Relaxed crystal structures

CuGa3S5 (C2), relaxed in r2SCAN:
{"group": "C2", "cell": {"a": 11.727, "b": 5.333, "c": 11.72, "beta": 89.53}, "sites": [["Cu", "4c", 0.15, 0.25, 0.054], ["Ga", "4c", 0.9538, 0.7395, 0.1497], ["Ga", "4c", 0.7471, 0.2456, 0.2486], ["Ga", "4c", 0.3568, 0.2409, 0.4512], ["S", "2a", 0, -0.0011, 0], ["S", "4c", 0.8011, 0.4959, 0.0998], ["S", "4c", 0.5997, 0.9944, 0.2055], ["S", "4c", 0.4026, 0.5046, 0.3002], ["S", "4c", 0.699, 0.5042, 0.4012], ["S", "2b", 0, 0.4961, 0.5]]}

Cu5Ga3S7 (P1), relaxed in r2SCAN:
{"group": "P1", "cell": {"a": 5.411, "b": 6.546, "c": 8.504, "alpha": 81.93, "beta": 89.04, "gamma": 65.87}, "sites": [["Ga", "1a", 0, 0, 0], ["Ga", "1a", 0.179, 0.7087, 0.4348], ["Ga", "1a", 0.8833, 0.2727, 0.5785], ["Cu", "1a", 0.6374, 0.6119, 0.0814], ["Cu", "1a", 0.4828, 0.1193, 0.2936], ["Cu", "1a", 0.5843, 0.8545, 0.7166], ["Cu", "1a", 0.3174, 0.4177, 0.8478], ["Cu", "1a", 0.1295, 0.4324, 0.1175], ["S", "1a", 0.3292, 0.8634, 0.2126], ["S", "1a", 0.0913, 0.4122, 0.3795], ["S", "1a", 0.7854, -0.0126, 0.5057], ["S", "1a", 0.4986, 0.5664, 0.6421], ["S", "1a", 0.1973, 0.1369, 0.7883], ["S", "1a", 0.9172, 0.7164, 0.9185], ["S", "1a", 0.619, 0.2811, 0.0684]]}

CuGa2PS6 (Cc), relaxed in LDA:
{"group": "Cc", "cell": {"a": 11.531, "b": 6.328, "c": 11.211, "beta": 108.84}, "sites": [["Cu", "4a", 0.5125, 0.6117, 0.994], ["Ga", "4a", 0.1744, 0.5678, 0.9906], ["Ga", "4a", 0.5167, 0.1091, 0.1939], ["P", "4a", 0.2555, 0.7322, 0.7441], ["S", "4a", 0.3229, 0.7551, 0.9367], ["S", "4a", 0.3059, 0.5525, 0.1977], ["S", "4a", 0.3126, 0.0258, 0.1601], ["S", "4a", 0.5673, 0.7416, 0.1954], ["S", "4a", 0.1253, 0.2569, 0.8849], ["S", "4a", 0.0127, 0.754, 0.0074]]}

Cu5Ga3S7 (Cm), no spin, relaxed in r2SCAN:
{"group": "Cm", "cell": {"a": 38.659, "b": 3.72, "c": 3.728, "beta": 94.32}, "sites": [["Cu", "2a", 0, 0, 0], ["Cu", "2a", 0.0442, 0, 0.5002], ["Cu", "2a", 0.1842, 0, 0.5712], ["Cu", "2a", 0.3233, 0, 0.6789], ["Cu", "2a", 0.4625, 0, 0.7501], ["Ga", "2a", 0.6146, 0, 0.0143], ["Ga", "2a", 0.7537, 0, 0.125], ["Ga", "2a", 0.8928, 0, 0.2341], ["S", "2a", 0.0793, 0, 0.0042], ["S", "2a", 0.2185, 0, 0.0977], ["S", "2a", 0.3575, 0, 0.2058], ["S", "2a", 0.5047, 0, 0.3613], ["S", "2a", 0.6499, 0, 0.5425], ["S", "2a", 0.789, 0, 0.6526], ["S", "2a", 0.9283, 0, 0.7626]]}

CuGaS2 (P-4m2), no spin, relaxed in r2SCAN:
{"group": "P-4m2", "cell": {"a": 3.717, "c": 5.372}, "sites": [["Ga", "1a", 0, 0, 0], ["Cu", "1c", 0.5, 0.5, 0.5], ["S", "2g", 0, 0.5, 0.2533]]}

Cu6Ga4S9 (Cm), relaxed in r2SCAN:
{"group": "Cm", "cell": {"a": 49.384, "b": 3.719, "c": 3.725, "beta": 93.38}, "sites": [["Cu", "2a", 0, 0, 0], ["Cu", "2a", 0.0346, 0, 0.4932], ["Cu", "2a", 0.1441, 0, 0.5407], ["Cu", "2a", 0.2529, 0, 0.6254], ["Cu", "2a", 0.3617, 0, 0.7098], ["Cu", "2a", 0.4706, 0, 0.7576], ["Ga", "2a", 0.5897, 0, 0.9956], ["Ga", "2a", 0.6985, 0, 0.0828], ["Ga", "2a", 0.8073, 0, 0.1679], ["Ga", "2a", 0.9161, 0, 0.2532], ["S", "2a", 0.5036, 0, 0.3613], ["S", "2a", 0.062, 0, 0.9915], ["S", "2a", 0.6172, 0, 0.5179], ["S", "2a", 0.1709, 0, 0.0614], ["S", "2a", 0.726, 0, 0.6043], ["S", "2a", 0.2797, 0, 0.1463], ["S", "2a", 0.8348, 0, 0.6894], ["S", "2a", 0.3885, 0, 0.2309], ["S", "2a", 0.9439, 0, 0.7756]]}

Cu6Ga4S9 (P1), no spin, relaxed in r2SCAN:
{"group": "P1", "cell": {"a": 5.36, "b": 6.578, "c": 11.366, "alpha": 106.43, "beta": 89.95, "gamma": 65.25}, "sites": [["Cu", "1a", 0.012, 0.977, 0.008], ["Cu", "1a", 0.6622, 0.6634, 0.1213], ["Cu", "1a", 0.6755, 0.6549, 0.4384], ["Cu", "1a", 0.3428, 0.3226, 0.5542], ["Cu", "1a", 0.3731, 0.4141, 0.9009], ["Cu", "1a", 1.0178, 0.313, 0.9634], ["Ga", "1a", 0.3517, 0.3281, 0.2237], ["Ga", "1a", 0.01, -0.0058, 0.3341], ["Ga", "1a", 0.0113, -0.0167, 0.6594], ["Ga", "1a", 0.6986, 0.6523, 0.7709], ["S", "1a", 0.2592, -0.0007, 0.1711], ["S", "1a", 0.9324, 0.6625, 0.2786], ["S", "1a", 0.5938, 0.326, 0.3907], ["S", "1a", 0.2624, -0.0082, 0.4982], ["S", "1a", 0.9275, 0.6557, 0.6021], ["S", "1a", 0.6033, 0.3264, 0.7159], ["S", "1a", 0.2586, 0.962, 0.8226], ["S", "1a", 0.9067, 0.6691, 0.9445], ["S", "1a", 0.5949, 0.3241, 0.0582]]}

Cu6Ga4S9 (P1), relaxed in LDA:
{"group": "P1", "cell": {"a": 5.247, "b": 6.476, "c": 11.195, "alpha": 107.49, "beta": 90.97, "gamma": 64.83}, "sites": [["Cu", "1a", 0.012, 0.985, 0], ["Cu", "1a", 0.6643, 0.6349, 0.1014], ["Cu", "1a", 0.6611, 0.6562, 0.4367], ["Cu", "1a", 0.3317, 0.3249, 0.5543], ["Cu", "1a", 0.3893, 0.5253, 0.9188], ["Cu", "1a", 0.1704, 0.302, 0.9669], ["Ga", "1a", 0.3325, 0.3255, 0.2245], ["Ga", "1a", -0.0053, 0.9896, 0.3313], ["Ga", "1a", -0.003, 0.9928, 0.66], ["Ga", "1a", 0.699, 0.6546, 0.7688], ["S", "1a", 0.2519, 0.9875, 0.1682], ["S", "1a", 0.9033, 0.6589, 0.2745], ["S", "1a", 0.5778, 0.3309, 0.394], ["S", "1a", 0.2522, 0.9953, 0.4981], ["S", "1a", 0.9189, 0.6585, 0.5982], ["S", "1a", 0.5851, 0.3378, 0.7182], ["S", "1a", 0.2476, 0.965, 0.8253], ["S", "1a", 0.9038, 0.6664, 0.9474], ["S", "1a", 0.5742, 0.3083, 0.0537]]}

Cu6Ga4S9 (P1), relaxed in r2SCAN:
{"group": "P1", "cell": {"a": 5.348, "b": 6.578, "c": 11.377, "alpha": 107.19, "beta": 91, "gamma": 64.74}, "sites": [["Cu", "1a", 0.012, 0.985, 0], ["Cu", "1a", 0.6644, 0.6354, 0.1002], ["Cu", "1a", 0.6661, 0.6551, 0.4351], ["Cu", "1a", 0.3355, 0.3231, 0.5525], ["Cu", "1a", 0.3934, 0.5171, 0.9146], ["Cu", "1a", 0.1733, 0.2966, 0.9605], ["Ga", "1a", 0.3357, 0.326, 0.2241], ["Ga", "1a", 0.9987, 0.9896, 0.3302], ["Ga", "1a", 1.0032, 0.9897, 0.6584], ["Ga", "1a", 0.7028, 0.6536, 0.7674], ["S", "1a", 0.2514, 0.9928, 0.1698], ["S", "1a", 0.9134, 0.6595, 0.2736], ["S", "1a", 0.5838, 0.3265, 0.3904], ["S", "1a", 0.2514, 0.9933, 0.4966], ["S", "1a", 0.9211, 0.6607, 0.5996], ["S", "1a", 0.5978, 0.3345, 0.7154], ["S", "1a", 0.2525, 0.9585, 0.8222], ["S", "1a", 0.9053, 0.664, 0.9444], ["S", "1a", 0.5721, 0.3097, 0.0546]]}

Cu6Ga4S9 (Cm), relaxed in LDA:
{"group": "Cm", "cell": {"a": 34.111, "b": 3.686, "c": 5.264, "beta": 98.73}, "sites": [["Cu", "2a", 0, 0, 0], ["Cu", "2a", 0.0239, 0, 0.467], ["Cu", "2a", 0.1356, 0, 0.5436], ["Cu", "2a", 0.245, 0, 0.6497], ["Cu", "2a", 0.3541, 0, 0.757], ["Cu", "2a", 0.4562, 0, 0.8159], ["Ga", "2a", 0.5827, 0, 0.9963], ["Ga", "2a", 0.6913, 0, 0.0968], ["Ga", "2a", 0.7997, 0, 0.2032], ["Ga", "2a", 0.9081, 0, 0.311], ["S", "2a", 0.0811, 0, 0.732], ["S", "2a", 0.1905, 0, 0.838], ["S", "2a", 0.2996, 0, 0.9452], ["S", "2a", 0.4086, 0, 0.0532], ["S", "2a", 0.5279, 0, 0.1902], ["S", "2a", 0.6373, 0, 0.3044], ["S", "2a", 0.7455, 0, 0.4095], ["S", "2a", 0.8539, 0, 0.5164], ["S", "2a", 0.9653, 0, 0.5973]]}

Cu6Ga4S9 (Cm), relaxed in LDA:
{"group": "Cm", "cell": {"a": 48.222, "b": 3.671, "c": 3.678, "beta": 93.45}, "sites": [["Cu", "2a", 0, 0, 0], ["Cu", "2a", 0.0339, 0, 0.4994], ["Cu", "2a", 0.1435, 0, 0.5498], ["Cu", "2a", 0.2525, 0, 0.6354], ["Cu", "2a", 0.3616, 0, 0.7208], ["Cu", "2a", 0.4706, 0, 0.774], ["Ga", "2a", 0.5889, 0, 1.0036], ["Ga", "2a", 0.698, 0, 0.0922], ["Ga", "2a", 0.807, 0, 0.1784], ["Ga", "2a", 0.9161, 0, 0.2652], ["S", "2a", 0.5031, 0, 0.3655], ["S", "2a", 0.0606, 0, 1.0021], ["S", "2a", 0.6171, 0, 0.5266], ["S", "2a", 0.1698, 0, 0.0702], ["S", "2a", 0.7262, 0, 0.6145], ["S", "2a", 0.2788, 0, 0.1562], ["S", "2a", 0.8352, 0, 0.7007], ["S", "2a", 0.3879, 0, 0.2417], ["S", "2a", 0.9445, 0, 0.7884]]}

Cu5Ga3S7 (Cm), relaxed in r2SCAN:
{"group": "Cm", "cell": {"a": 27.282, "b": 3.737, "c": 5.387, "beta": 101.25}, "sites": [["Cu", "2a", 0, 0, 0], ["Cu", "2a", 0.031, 0, 0.4761], ["Cu", "2a", 0.1739, 0, 0.5812], ["Cu", "2a", 0.3137, 0, 0.718], ["Cu", "2a", 0.4422, 0, 0.8011], ["Ga", "2a", 0.6063, 0, 0.0192], ["Ga", "2a", 0.7448, 0, 0.1495], ["Ga", "2a", 0.8832, 0, 0.2885], ["S", "2a", 0.1044, 0, 0.76], ["S", "2a", 0.2441, 0, 0.8962], ["S", "2a", 0.3832, 0, 0.0354], ["S", "2a", 0.5368, 0, 0.1942], ["S", "2a", 0.6761, 0, 0.3368], ["S", "2a", 0.8138, 0, 0.4722], ["S", "2a", 0.9554, 0, 0.5875]]}
